Relaxed point defects in InF2Br3Cs2 (P4/mmm)

Each is one defect in a periodic cell, named by the atoms that it adds and removes. Nearby atoms may have rearranged, and its site needn't be the most stable one. Unless it was free, the lattice is the bulk crystal's, which may come from another functional.

F in place of one In atom (Br18Cs12F13In5, charge -4), loosely relaxed in r2SCAN+rVV10:
48
Lattice="4.2417 -8.4835 0 8.4835 8.4835 0 0 4.2417 13.3364" pbc="T T T"
F 8.319 -2.145 0.016
F 6.364 -0.004 0.004
In 8.439 0.012 0.018
F 10.353 0.073 0.042
F 8.22 2.155 0.041
In 4.245 4.241 0.002
F 6.296 4.207 0.022
In 8.471 4.233 0.028
F 10.607 4.232 0.002
F 8.344 6.155 0.127
Br 4.276 -4.121 2.68
Br 4.378 0.002 2.71
Br 8.333 -0.016 2.739
Br 4.241 4.233 2.679
Br 8.469 4.086 2.762
Br 8.494 8.488 2.919
Cs 2.07 2.053 4.445
Cs 6.429 6.426 4.399
Cs 2.071 -2.08 4.459
Cs 10.687 2.054 4.464
Cs 6.361 -2.15 4.607
Cs 6.343 2.128 4.598
Br 4.235 -4.247 6.536
Br 4.248 -0.007 6.659
Br 8.48 -0.006 6.678
Br 4.245 4.245 6.662
Br 8.478 4.248 6.682
Br 8.488 8.492 6.806
Cs 6.384 2.109 8.743
Cs 6.366 6.391 8.733
Cs 6.302 -2.183 8.942
Cs 2.042 2.187 8.878
Cs 10.653 2.186 8.893
Cs 10.651 6.327 8.879
Br 4.23 -4.244 10.423
Br 4.255 0.158 10.575
Br 8.345 4.236 10.634
Br 4.396 4.256 10.604
Br 8.489 0.004 10.661
Br 8.451 8.363 10.658
F 4.407 -1.915 13.208
In 4.26 0.005 13.31
F 6.436 0.042 13.316
F 4.505 2.083 13.298
F 0.004 4.246 13.335
F 2.373 4.159 13.305
In 4.288 4.226 13.326
F 4.414 6.385 13.326

Br in place of one Cs atom (Br19Cs11F12In6, charge +2), loosely relaxed in r2SCAN+rVV10:
48
Lattice="4.2417 -8.4835 0 8.4835 8.4835 0 0 4.2417 13.3364" pbc="T T T"
F 6.333 -4.27 0.023
F 2.086 0.02 0.025
In 8.521 0.003 0.017
In 8.518 4.269 0.004
F 2.199 -4.248 0.134
F 8.561 -2.115 0.1
In 4.268 -0.025 0.068
F 10.714 0.03 0.081
In 4.269 4.231 0.056
F 8.537 6.457 0.113
F 4.239 -2.229 0.266
Br 4.168 0.003 2.629
Br 8.43 0.077 2.598
Br 4.168 4.127 2.614
Br 8.34 4.41 2.583
Br 4.481 -4.491 2.682
Br 8.602 8.663 2.673
Br 4.752 -6.412 4.358
Cs 2.226 -2.154 4.431
Cs 6.502 -2.105 4.535
Cs 6.222 6.365 4.541
Cs 6.036 2.088 4.624
Cs 9.923 2.264 4.634
Br 4.462 -4.585 6.224
Br 8.677 8.736 6.197
Br 4.271 -0.339 6.727
Br 8.554 0.002 6.773
Br 4.31 4.324 6.771
Br 8.495 4.562 6.762
Cs 2.333 2.08 8.573
Cs 6.428 2.176 8.737
Cs 10.569 2.079 8.8
Cs 6.553 -2.117 8.879
Cs 10.58 6.399 8.93
Cs 6.308 6.317 9.218
Br 4.306 -4.288 10.491
Br 4.299 0.01 10.565
Br 8.627 8.673 10.749
Br 8.434 0.118 10.795
Br 4.195 4.008 10.832
Br 8.611 4.189 10.774
In 4.278 -4.217 13.062
In 4.271 -0.013 13.116
F 4.233 -2.125 13.27
F 6.39 4.232 13.32
F 4.262 6.338 13.256
F 8.585 6.392 13.296
F 6.408 8.459 13.266

Br in place of one Cs atom (Br19Cs11F12In6, charge -2), relaxed in r2SCAN+rVV10:
48
Lattice="4.2417 -8.4835 0 8.4835 8.4835 0 0 4.2417 13.3364" pbc="T T T"
In 8.48 0.004 0.047
In 8.483 4.244 0.034
F 8.457 6.356 0.034
Br 4.065 -4.1 2.483
Br 4.455 -0.144 2.494
Br 4.336 4.245 2.526
Br 8.371 8.504 2.511
Br 8.442 0.042 2.631
Br 8.517 4.18 2.626
Cs 6.372 6.364 4.53
Cs 6.349 -2.618 4.635
Cs 2.127 -1.608 4.609
Cs 6.031 2.058 4.632
Cs 10.95 2.2 4.627
Br 2.121 2.126 4.786
Br 8.478 -0.001 6.645
Br 8.486 4.247 6.648
Br 4.013 -4.04 6.907
Br 4.454 -0.185 6.886
Br 4.462 4.419 6.884
Br 8.264 8.314 6.886
Cs 2.116 2.115 8.269
Cs 6.401 2.129 8.747
Cs 10.563 2.129 8.738
Cs 6.408 -2.161 8.883
Cs 10.54 6.414 8.925
Cs 6.376 6.357 9.03
Br 4.275 -4.335 10.712
Br 4.241 0.045 10.673
Br 8.464 0.063 10.729
Br 4.18 4.12 10.696
Br 8.521 4.178 10.749
Br 8.492 8.638 10.753
F 4.243 -2.121 13.21
F 4.28 2.114 13.178
F 6.383 4.297 13.18
F 4.246 6.353 13.214
F 10.586 8.438 13.215
In 4.241 -4.245 13.305
In 4.233 0 13.281
F 6.363 -0.029 13.283
F 8.467 2.128 13.317
F 2.127 4.244 13.322
In 4.251 4.228 13.299
F 10.587 4.264 13.261
F 8.473 6.364 13.268
In 4.24 8.478 13.332
F 6.367 8.454 13.26

Br in place of one Cs atom (Br19Cs11F12In6, charge +1, atomic moments summing to 0.8 μB), loosely relaxed in r2SCAN+rVV10:
48
Lattice="4.2417 -8.4835 0 8.4835 8.4835 0 0 4.2417 13.3364" pbc="T T T"
F 4.228 -6.355 0.014
F 2.143 -4.203 0.027
F 4.24 -2.116 0.035
In 4.269 0.024 0.02
In 8.52 0.035 0.018
In 4.264 4.265 0.036
In 8.504 4.299 0.012
F 8.555 -2.086 0.059
F 10.696 0.05 0.094
F 8.518 6.48 0.102
Br 4.196 -4.201 2.565
Br 4.172 -0.035 2.593
Br 8.399 0.023 2.594
Br 4.173 4.15 2.601
Br 8.359 4.413 2.6
Br 8.677 8.518 2.687
Br 0.688 1.896 4.35
Cs 6.451 -2.182 4.497
Cs 10.172 2.193 4.498
Cs 2.192 -2.11 4.618
Cs 6.082 2.077 4.619
Cs 6.259 6.368 4.574
Br 4.59 -4.721 6.191
Br 8.47 0.005 6.703
Br 8.509 4.372 6.749
Br 8.439 8.42 6.66
Br 4.314 -0.282 6.753
Br 4.317 4.322 6.755
Cs 2.3 2.036 8.61
Cs 10.594 2.102 8.738
Cs 6.405 2.148 8.797
Cs 6.517 -2.115 8.881
Cs 10.575 6.411 8.92
Cs 6.365 6.367 9.032
Br 4.304 -4.286 10.554
Br 4.292 -0.03 10.699
Br 8.502 0.108 10.769
Br 4.222 4.123 10.765
Br 8.602 4.211 10.773
Br 8.566 8.661 10.75
In 4.279 -4.182 13.128
In 4.263 0.028 13.262
F 6.365 0.007 13.321
F 2.103 4.312 13.31
F 6.395 4.284 13.297
F 4.273 6.379 13.255
F 8.572 6.411 13.332
F 6.397 8.499 13.293

Br in place of one Cs atom (Br19Cs11F12In6, charge -1, atomic moments summing to 0.7 μB), loosely relaxed in r2SCAN+rVV10:
48
Lattice="4.2417 -8.4835 0 8.4835 8.4835 0 0 4.2417 13.3364" pbc="T T T"
In 8.491 0.005 0.019
In 8.486 4.251 0.018
F 8.467 6.371 0.074
Br 4.153 -4.24 2.543
Br 4.387 -0.079 2.516
Br 4.295 4.188 2.541
Br 8.466 0.014 2.614
Br 8.532 4.222 2.618
Br 8.483 8.639 2.58
Cs 6.36 -2.433 4.548
Cs 6.271 2.065 4.547
Cs 6.377 6.365 4.49
Cs 2.122 -1.809 4.569
Cs 10.724 2.174 4.639
Br 2.297 2.114 4.925
Br 8.451 -0.062 6.655
Br 4.333 4.247 6.729
Br 8.447 4.26 6.652
Br 4.066 -4.068 6.781
Br 4.372 -0.053 6.762
Br 8.306 8.375 6.783
Cs 2.036 2.109 8.576
Cs 6.359 -2.14 8.834
Cs 6.391 2.129 8.792
Cs 10.561 2.134 8.759
Cs 6.327 6.337 8.895
Cs 10.547 6.416 8.866
Br 4.25 -4.307 10.73
Br 4.223 0.047 10.686
Br 8.473 0.036 10.724
Br 4.172 4.157 10.689
Br 8.515 4.22 10.741
Br 8.453 8.563 10.747
F 4.25 -2.115 13.205
F 4.274 2.113 13.238
F 6.383 4.278 13.206
F 4.244 6.354 13.213
F 2.113 -0.009 13.257
In 4.24 0.001 13.301
F 6.363 -0.006 13.295
F 8.477 2.127 13.331
F 2.132 4.219 13.33
In 4.256 4.233 13.297
In 0.012 4.252 13.335
F 10.608 4.25 13.318
F 8.492 6.369 13.309
In 4.243 8.479 13.326
F 6.371 8.473 13.292

Br in place of one In atom (Br19Cs12F12In5, charge +2), loosely relaxed in r2SCAN+rVV10:
48
Lattice="4.2417 -8.4835 0 8.4835 8.4835 0 0 4.2417 13.3364" pbc="T T T"
F 2.122 -4.242 0.002
In 4.24 -4.152 0.004
F 6.342 -4.234 0.014
F 4.123 -2.064 0.018
Br 0.002 -0.002 0.003
F 1.903 0.026 0.014
In 4.283 0.036 0.008
F 6.365 0 0.001
F 4.15 2.121 0.008
In 4.243 4.241 0.002
In 8.488 4.151 -0.001
F 8.51 6.576 0.014
Br 4.245 -4.366 2.549
Br 8.598 0.007 2.542
Br 8.479 4.377 2.537
Br 4.131 0.003 2.557
Br 4.255 4.243 2.578
Br 8.469 8.505 2.653
Cs 6.37 -2.114 4.508
Cs 6.374 2.119 4.529
Cs 2.205 -2.204 4.607
Cs 2.199 2.203 4.611
Cs 10.518 2.209 4.6
Cs 6.295 6.29 4.617
Br 8.475 8.509 6.425
Br 4.262 -0.018 6.643
Br 8.474 -0.001 6.627
Br 4.254 4.239 6.716
Br 8.463 4.26 6.696
Br 4.254 -4.269 6.912
Cs 6.431 -2.05 8.725
Cs 2.207 2.033 8.74
Cs 10.529 2.037 8.729
Cs 10.523 6.444 8.734
Cs 6.356 2.122 8.813
Cs 6.359 6.355 8.832
Br 4.261 -4.263 10.691
Br 4.248 -0.136 10.803
Br 8.473 -0.004 10.763
Br 4.127 4.233 10.798
Br 8.598 4.237 10.781
Br 8.484 8.607 10.789
F 4.219 -2.338 13.331
F 8.577 2.12 13.331
In 8.449 4.206 13.331
F 10.825 4.213 13.329
F 8.609 6.305 13.321
F 6.386 8.472 13.326

Br in place of one In atom (Br19Cs12F12In5, charge -2), relaxed in r2SCAN+rVV10:
48
Lattice="4.2417 -8.4835 0 8.4835 8.4835 0 0 4.2417 13.3364" pbc="T T T"
F 8.52 -2.119 0.001
Br 11.666 -0.917 0.02
In 8.283 -0.034 0.01
F 7.984 2.06 0.038
F 10.573 3.992 0.016
In 8.489 4.097 0.014
F 6.385 4.387 0.006
F 2.174 0.062 0.055
F 8.835 6.178 0.066
Br 4.269 -4.166 2.637
Br 8.458 -0.03 2.622
Br 4.317 4.249 2.618
Br 8.476 4.171 2.634
Br 4.374 0.01 2.654
Br 8.561 8.549 3.043
Cs 2.152 -2.094 4.509
Cs 2.172 2.138 4.517
Cs 10.666 2.147 4.534
Cs 6.443 6.427 4.519
Cs 6.379 -2.161 4.555
Cs 6.383 2.123 4.575
Br 4.269 -4.23 6.481
Br 4.299 0.002 6.642
Br 8.516 0.019 6.656
Br 4.31 4.267 6.656
Br 8.493 4.254 6.687
Br 8.484 8.477 6.883
Cs 6.385 -2.101 8.824
Cs 2.144 2.13 8.771
Cs 6.374 2.121 8.777
Cs 10.685 2.186 8.841
Cs 6.38 6.389 8.785
Cs 10.679 6.363 8.848
Br 4.339 -4.204 10.328
Br 8.53 0.035 10.712
Br 4.26 0.119 10.651
Br 8.424 4.24 10.729
Br 4.321 4.262 10.677
Br 8.483 8.43 10.746
F 4.417 -1.994 13.235
In 4.263 -0.042 13.32
F 6.439 0.169 13.334
F 4.145 2.051 13.31
F 6.227 3.981 13.326
In 4.123 4.209 13.332
F 10.296 4.801 13.317
F 4.448 6.377 13.322
In 4.273 8.471 13.332

Br in place of one In atom (Br19Cs12F12In5, charge +1, atomic moments summing to 0.8 μB), relaxed in r2SCAN+rVV10:
48
Lattice="4.2417 -8.4835 0 8.4835 8.4835 0 0 4.2417 13.3364" pbc="T T T"
F 2.122 -4.241 0.001
In 4.24 -4.194 0.007
F 6.35 -4.222 0.009
F 4.136 -2.087 0.012
Br 0.001 -0.001 0.004
F 1.921 0.019 0.016
In 4.261 0.018 0.005
F 6.365 0 0.001
In 8.468 -0.019 0
F 4.151 2.116 0.005
In 4.243 4.241 0.001
F 8.504 6.558 0.011
Br 4.24 -4.34 2.56
Br 4.165 -0.001 2.567
Br 8.573 0.003 2.562
Br 4.256 4.242 2.592
Br 8.478 4.345 2.553
Br 8.465 8.501 2.977
Cs 6.37 -2.132 4.501
Cs 6.373 2.127 4.523
Cs 2.167 -2.174 4.616
Cs 2.185 2.158 4.626
Cs 10.544 2.182 4.612
Cs 6.313 6.322 4.64
Br 4.27 -4.249 6.642
Br 4.283 -0.009 6.642
Br 8.458 0.004 6.634
Br 4.266 4.237 6.703
Br 8.446 4.253 6.698
Br 8.459 8.491 6.697
Cs 6.415 -2.08 8.699
Cs 2.181 2.059 8.727
Cs 10.545 2.084 8.714
Cs 10.56 6.415 8.723
Cs 6.356 2.115 8.817
Cs 6.359 6.372 8.838
Br 4.262 -4.259 10.366
Br 8.473 -0.003 10.747
Br 4.252 -0.104 10.788
Br 4.155 4.236 10.78
Br 8.565 4.243 10.774
Br 8.485 8.58 10.781
F 4.224 -2.319 13.332
F 8.578 2.124 13.334
F 10.807 4.22 13.328
F 8.599 6.327 13.33
In 8.489 8.434 13.334
F 6.378 8.457 13.331

Br in place of one In atom (Br19Cs12F12In5, charge -1, atomic moments summing to 0.8 μB), loosely relaxed in r2SCAN+rVV10:
48
Lattice="4.2417 -8.4835 0 8.4835 8.4835 0 0 4.2417 13.3364" pbc="T T T"
F 6.461 -4.045 -0.001
F 4.183 -2.171 0.002
F 8.648 -2.078 0.009
Br 11.915 -0.721 0.004
In 4.172 -0.014 0.008
In 8.348 0.003 0.009
F 2.22 0.102 0.05
F 10.449 0.606 0.005
F 8.106 2.099 0.016
F 10.6 4.053 0.004
In 8.528 4.161 0.002
In 4.31 4.261 0.002
F 6.434 4.469 0.003
F 8.978 6.304 0.015
Br 4.253 -4.188 2.64
Br 8.482 -0.025 2.609
Br 4.286 4.234 2.612
Br 8.455 4.237 2.608
Br 4.363 -0.009 2.657
Br 8.368 8.39 2.851
Cs 2.098 2.064 4.415
Cs 2.135 -2.102 4.507
Cs 10.613 2.137 4.512
Cs 6.367 -2.166 4.566
Cs 6.364 2.108 4.563
Cs 6.335 6.329 4.614
Br 4.241 -4.253 6.627
Br 8.438 -0.051 6.673
Br 4.265 -0.013 6.656
Br 4.22 4.205 6.673
Br 8.476 4.247 6.677
Br 8.477 8.471 6.709
Cs 10.583 2.095 8.725
Cs 2.108 2.13 8.777
Cs 6.363 2.109 8.796
Cs 6.358 6.35 8.813
Cs 10.632 6.376 8.826
Cs 6.309 -2.162 8.942
Br 4.143 -4.374 10.498
Br 8.516 0.009 10.729
Br 4.232 0.108 10.667
Br 4.311 4.234 10.693
Br 8.488 4.222 10.746
Br 8.458 8.479 10.738
F 4.408 -1.981 13.256
In 4.294 -0.023 13.321
F 6.284 4.03 13.328
F 4.488 6.398 13.333

Cs in place of one F atom (Br18Cs13F11In6, charge +2), loosely relaxed in r2SCAN+rVV10:
48
Lattice="4.2417 -8.4835 0 8.4835 8.4835 0 0 4.2417 13.3364" pbc="T T T"
F 6.279 -0.136 0.037
In 4.185 0.211 0.017
In 4.28 4.269 0.039
F 6.417 4.57 0.048
F 6.341 -4.345 0.109
In 4.318 -3.8 0.146
F 8.237 -2.165 0.102
F 3.743 -1.858 0.144
In 8.381 -0.12 0.075
F 2.036 0.499 0.083
In 8.465 4.136 0.125
In 8.605 8.084 0.109
F 2.248 -4.447 0.152
F 9.086 6.139 0.337
Br 8.358 8.727 2.542
Br 4.288 -4.301 2.633
Br 4.227 0.093 2.611
Br 8.54 0.051 2.622
Br 4.269 4.207 2.627
Br 8.421 4.08 2.684
Cs 2.063 -2.078 4.282
Cs 6.404 -2.096 4.559
Cs 2.171 2.146 4.622
Cs 6.326 2.067 4.649
Cs 6.327 6.359 4.573
Cs 10.554 2.152 4.702
Br 4.259 -0.051 6.634
Br 8.428 4.234 6.606
Br 8.442 8.515 6.58
Br 4.259 -4.251 6.651
Br 8.494 -0.018 6.716
Br 4.229 4.268 6.703
Cs 10.51 6.35 8.197
Cs 2.216 2.05 8.65
Cs 6.383 2.152 8.669
Cs 6.379 -2.118 8.819
Cs 10.588 2.093 8.763
Cs 6.328 6.376 8.849
Br 8.469 0.052 10.787
Br 8.42 4.137 10.793
Br 4.196 4.25 10.778
Br 4.51 -4.611 10.887
Br 4.429 0.25 10.916
Br 8.498 8.514 10.851
Cs 10.847 6.243 11.694
F 10.671 3.942 13.318
F 8.502 6.266 13.307
F 4.63 6.467 13.305

Cs in place of one F atom (Br18Cs13F11In6, charge -2), loosely relaxed in r2SCAN+rVV10:
48
Lattice="4.2417 -8.4835 0 8.4835 8.4835 0 0 4.2417 13.3364" pbc="T T T"
In 4.327 -0.075 0.04
F 6.395 0.367 0.032
F 6.305 3.905 0.035
In 4.278 4.181 0.041
F 6.544 -4.352 0.1
In 4.337 -4.154 0.095
F 8.48 -2.15 0.089
F 5.027 -2.006 0.089
In 8.406 -0.026 0.144
In 0.347 0.117 0.118
F 8.472 2.179 0.114
In 8.313 4.389 0.119
F 10.307 4.543 0.089
F 8.041 6.418 0.134
F 2.444 -0.857 0.169
F 10.417 0.021 0.184
Br 4.343 0.07 2.687
Br 4.34 4.228 2.696
Br 8.397 0.004 2.767
Br 8.372 4.254 2.763
Br 4.287 -4.216 2.978
Br 8.402 8.476 3.016
Cs 2.137 -2.082 4.39
Cs 2.146 2.111 4.538
Cs 6.405 -2.16 4.579
Cs 6.374 2.14 4.609
Cs 10.576 2.181 4.572
Cs 6.316 6.392 4.629
Br 4.304 -0.006 6.469
Br 4.275 -4.266 6.605
Br 8.489 0.004 6.7
Br 4.289 4.236 6.692
Br 8.45 4.296 6.656
Br 8.408 8.504 6.784
Cs 10.701 6.383 8.302
Cs 2.118 2.108 8.694
Cs 6.399 2.145 8.738
Cs 10.54 2.155 8.749
Cs 6.436 -2.178 8.768
Cs 6.36 6.369 8.887
Br 4.327 0.044 10.168
Br 4.228 -4.328 10.273
Br 8.511 0.033 10.723
Br 4.247 4.204 10.719
Br 8.34 8.578 10.735
Br 8.388 4.195 10.778
Cs 10.796 6.431 11.842
F 4.117 6.269 13.33

Cs in place of one F atom (Br18Cs13F11In6, charge +1, atomic moments summing to 0.7 μB), loosely relaxed in r2SCAN+rVV10:
48
Lattice="4.2417 -8.4835 0 8.4835 8.4835 0 0 4.2417 13.3364" pbc="T T T"
F 10.458 -0.279 0.034
F 6.296 -0.153 0.048
In 4.239 0.206 0.02
F 8.427 2.1 0.015
In 4.285 4.275 0.033
F 6.396 4.595 0.046
F 2.22 -4.359 0.124
F 6.362 -4.374 0.075
In 4.328 -3.867 0.117
F 8.205 -2.166 0.111
F 3.891 -1.894 0.134
In 0.114 -0.116 0.131
In 8.371 -0.09 0.108
F 2.209 0.551 0.104
In 8.467 4.265 0.101
F 8.952 6.302 0.217
Br 4.293 -4.379 2.607
Br 4.297 0.049 2.647
Br 4.253 4.193 2.635
Br 8.453 0.052 2.69
Br 8.446 4.139 2.674
Br 8.428 8.514 2.785
Cs 2.138 -2.141 4.323
Cs 6.403 -2.139 4.555
Cs 2.176 2.079 4.585
Cs 6.331 2.106 4.624
Cs 10.564 2.103 4.647
Cs 6.313 6.341 4.573
Br 4.282 -4.286 6.55
Br 4.296 -0.074 6.632
Br 8.429 4.229 6.607
Br 8.478 -0.025 6.708
Br 4.239 4.249 6.692
Br 8.449 8.488 6.675
Cs 10.589 6.286 8.243
Cs 2.217 2.045 8.693
Cs 6.376 2.13 8.697
Cs 6.385 -2.166 8.823
Cs 10.571 2.109 8.794
Cs 6.332 6.378 8.856
Br 4.434 -4.506 10.649
Br 8.454 0.034 10.77
Br 8.332 4.144 10.778
Br 4.24 4.229 10.756
Br 8.481 8.547 10.82
Br 4.417 0.165 10.888
Cs 10.752 6.218 11.711
F 4.707 6.478 13.325

Cs in place of one F atom (Br18Cs13F11In6, charge -1, atomic moments summing to 0.8 μB), loosely relaxed in r2SCAN+rVV10:
48
Lattice="4.2417 -8.4835 0 8.4835 8.4835 0 0 4.2417 13.3364" pbc="T T T"
In 4.276 -0.132 0.035
F 4.239 2.024 0.018
In 4.273 4.169 0.043
In 4.332 -4.407 0.114
F 6.491 -4.395 0.099
F 4.555 -2.225 0.068
F 8.391 -2.167 0.123
In 8.406 -0.04 0.144
F 10.44 0.004 0.093
F 6.358 0.101 0.06
F 8.401 2.196 0.082
F 6.34 4.22 0.061
F 10.462 4.449 0.061
In 8.402 4.479 0.114
F 8.311 6.548 0.14
In 4.431 -8.157 0.154
F 2.272 -0.467 0.176
Br 4.375 0.008 2.67
Br 8.47 0.026 2.748
Br 4.328 4.192 2.681
Br 8.44 4.246 2.719
Br 4.3 -4.249 2.833
Br 8.428 8.482 2.937
Cs 2.163 -2.09 4.352
Cs 2.176 2.086 4.536
Cs 6.442 -2.163 4.554
Cs 6.398 2.134 4.593
Cs 10.606 2.16 4.609
Cs 6.337 6.369 4.622
Br 4.355 0.003 6.517
Br 4.327 -4.279 6.558
Br 8.467 4.292 6.642
Br 8.507 -0.005 6.702
Br 4.29 4.235 6.699
Br 8.446 8.509 6.756
Cs 10.768 6.371 8.222
Cs 2.151 2.098 8.746
Cs 6.384 2.118 8.708
Cs 6.431 -2.148 8.811
Cs 10.543 2.176 8.763
Cs 6.373 6.379 8.906
Br 4.275 -4.299 10.415
Br 4.353 0.076 10.474
Br 4.254 4.189 10.743
Br 8.498 0.021 10.752
Br 8.32 4.12 10.792
Br 8.314 8.682 10.777
Cs 10.599 6.403 11.67

Cs in place of one Br atom (Br17Cs13F12In6, charge +2), loosely relaxed in r2SCAN+rVV10:
48
Lattice="4.2417 -8.4835 0 8.4835 8.4835 0 0 4.2417 13.3364" pbc="T T T"
F 4.247 -6.53 0.039
In 4.244 -4.292 0.021
F 1.953 -0.018 0.024
In 4.217 -0.021 0.035
In 8.513 0.027 0.031
F 10.774 0.019 0.021
In 4.244 4.246 0.035
F 6.382 4.264 0.032
In 8.487 4.296 0.031
F 8.48 6.532 0.022
F 6.353 -4.261 0.065
F 4.218 -2.158 0.116
F 8.517 -2.093 0.06
F 4.223 2.1 0.056
F 8.515 2.164 0.107
F 10.602 4.247 0.054
F 6.367 0.003 0.159
Cs 8.464 8.474 2.516
Br 4.231 -4.57 2.615
Br 3.919 0 2.619
Br 8.817 0.015 2.616
Br 4.282 4.251 2.622
Br 8.471 4.584 2.626
Cs 6.339 -2.072 4.33
Cs 6.402 2.079 4.412
Cs 2.317 -2.294 4.74
Cs 10.397 2.321 4.74
Cs 2.316 2.303 4.761
Cs 6.196 6.207 4.829
Br 8.48 8.511 6.281
Br 4.311 -0.014 6.616
Br 8.448 0.015 6.607
Br 4.292 -4.283 6.662
Br 4.289 4.213 6.808
Br 8.412 4.272 6.781
Cs 6.456 -2.034 8.669
Cs 2.221 1.988 8.725
Cs 10.517 1.992 8.691
Cs 10.467 6.509 8.682
Cs 6.352 2.111 8.916
Cs 6.343 6.352 9.003
Br 4.217 -4.227 10.143
Br 4.234 -0.169 10.789
Br 8.463 0.005 10.797
Br 4.103 4.19 10.814
Br 8.625 4.27 10.804
Br 8.484 8.631 10.783
In 4.244 -4.234 12.606

In in place of one F atom (Br18Cs12F11In7, charge +2), loosely relaxed in r2SCAN+rVV10:
48
Lattice="4.2417 -8.4835 0 8.4835 8.4835 0 0 4.2417 13.3364" pbc="T T T"
In 8.517 -4.173 0.033
F 8.856 -2.118 0.014
F 6.296 -0.182 0.001
In 4.16 0.176 0.006
F 8.695 2.032 0.026
F 4.273 2.231 0.02
In 8.564 8.244 0.033
In 4.304 -3.773 0.061
F 6.403 -3.71 0.066
F 3.592 -1.873 0.066
In 8.385 -0.122 0.12
F 10.644 -0.012 0.071
F 10.683 4.047 0.109
In 8.465 4.175 0.146
F 8.805 6.225 0.133
Br 4.341 -4.426 2.495
Br 8.496 8.585 2.546
Br 4.293 0.011 2.576
Br 4.27 4.261 2.611
Br 8.46 0.006 2.658
Br 8.488 4.161 2.688
Cs 2.188 -2.148 4.443
Cs 6.394 -2.167 4.603
Cs 2.236 2.089 4.608
Cs 6.35 2.11 4.636
Cs 10.614 2.081 4.646
Cs 6.377 6.36 4.607
Br 4.297 -4.317 6.648
Br 8.546 8.445 6.648
Br 4.309 -0.047 6.693
Br 8.512 -0.038 6.704
Br 4.281 4.242 6.725
Br 8.534 4.227 6.665
Cs 10.679 6.294 8.427
Cs 2.245 2.037 8.709
Cs 6.412 -2.167 8.801
Cs 10.63 2.036 8.788
Cs 6.45 2.161 8.75
Cs 6.391 6.369 8.825
Br 4.381 -4.492 10.801
Br 8.477 0.012 10.785
Br 4.272 4.223 10.782
Br 8.563 4.278 10.839
Br 4.416 0.079 10.887
Br 8.657 8.388 10.864
In 10.738 6.291 12.019
F 2.022 4.777 13.334
F 6.412 8.389 13.331

In in place of one F atom (Br18Cs12F11In7, charge +4), loosely relaxed in r2SCAN+rVV10:
48
Lattice="4.2417 -8.4835 0 8.4835 8.4835 0 0 4.2417 13.3364" pbc="T T T"
F 2.01 0.53 0.018
F 10.679 3.72 0.072
In 4.359 -3.759 0.183
In 8.286 -0.129 0.219
F 10.92 0.709 0.169
In 8.425 4.176 0.241
In 8.628 8.216 0.213
Br 4.342 -4.533 2.537
Br 4.363 -0.081 2.484
Br 4.282 4.307 2.519
Br 8.52 0.008 2.697
Br 8.539 4.244 2.73
Br 8.503 8.306 2.7
Cs 2.298 -2.194 4.506
Cs 2.282 2.037 4.6
Cs 6.419 -2.183 4.656
Cs 6.339 2.117 4.65
Cs 10.642 2.052 4.712
Cs 6.335 6.284 4.765
Br 8.54 8.439 6.65
Br 4.353 -4.37 6.65
Br 4.335 -0.004 6.716
Br 8.503 -0.004 6.731
Br 8.505 4.156 6.705
Br 4.26 4.193 6.75
Cs 10.686 6.273 8.272
Cs 6.451 -2.147 8.692
Cs 10.688 2.011 8.719
Cs 2.172 2.083 8.714
Cs 6.38 2.148 8.736
Cs 6.338 6.334 8.794
Br 8.434 0.116 10.744
Br 4.17 4.212 10.745
Br 8.867 4.422 10.947
Br 8.898 8.163 10.877
Br 4.015 -4.01 10.985
Br 4.156 -0.528 11.135
In 10.522 6.328 11.967
F 8.718 10.445 13.143
F 6.289 4.118 13.16
F 6.432 8.353 13.171
In 8.524 0.131 13.306
F 6.399 0.752 13.296
F 9.038 2.224 13.302
F 3.546 2.316 13.274
In 4.141 4.444 13.292
F 8.665 6.271 13.324
F 4.176 6.516 13.27

In in place of one F atom (Br18Cs12F11In7, charge -2), loosely relaxed in r2SCAN+rVV10:
48
Lattice="4.2417 -8.4835 0 8.4835 8.4835 0 0 4.2417 13.3364" pbc="T T T"
F 4.742 -2.1 0.019
In 4.285 -0.084 0.009
F 6.371 0.252 0.012
F 4.105 2.045 0
In 4.275 4.192 0.03
In 4.31 -4.283 0.06
F 6.523 -4.197 0.109
F 8.523 -2.136 0.053
F 2.333 -0.68 0.065
In 8.417 -0.001 0.066
In 0.238 0.146 0.1
F 8.562 2.19 0.073
In 8.363 4.385 0.056
F 8.078 6.425 0.088
F 10.428 0.073 0.166
F 10.362 4.594 0.163
Br 4.288 0.027 2.653
Br 8.378 -0.012 2.706
Br 4.325 4.208 2.677
Br 8.342 4.237 2.713
Br 4.278 -4.211 2.897
Br 8.443 8.432 2.974
Cs 2.113 -2.131 4.494
Cs 2.122 2.102 4.549
Cs 10.566 2.158 4.531
Cs 6.384 -2.158 4.557
Cs 6.359 2.106 4.587
Cs 6.315 6.386 4.607
Br 4.273 -0.027 6.503
Br 4.232 -4.252 6.615
Br 8.487 0.009 6.691
Br 4.27 4.235 6.682
Br 8.459 4.279 6.664
Br 8.414 8.505 6.773
Cs 10.612 6.38 8.607
Cs 6.394 -2.159 8.735
Cs 2.135 2.099 8.696
Cs 6.39 2.142 8.738
Cs 10.563 2.157 8.785
Cs 6.371 6.39 8.86
Br 4.27 -4.315 10.321
Br 4.32 0.049 10.267
Br 8.483 0.007 10.719
Br 4.259 4.242 10.695
Br 8.416 4.23 10.747
Br 8.433 8.537 10.726
In 11.092 6.397 12.154
F 6.322 8.195 13.328
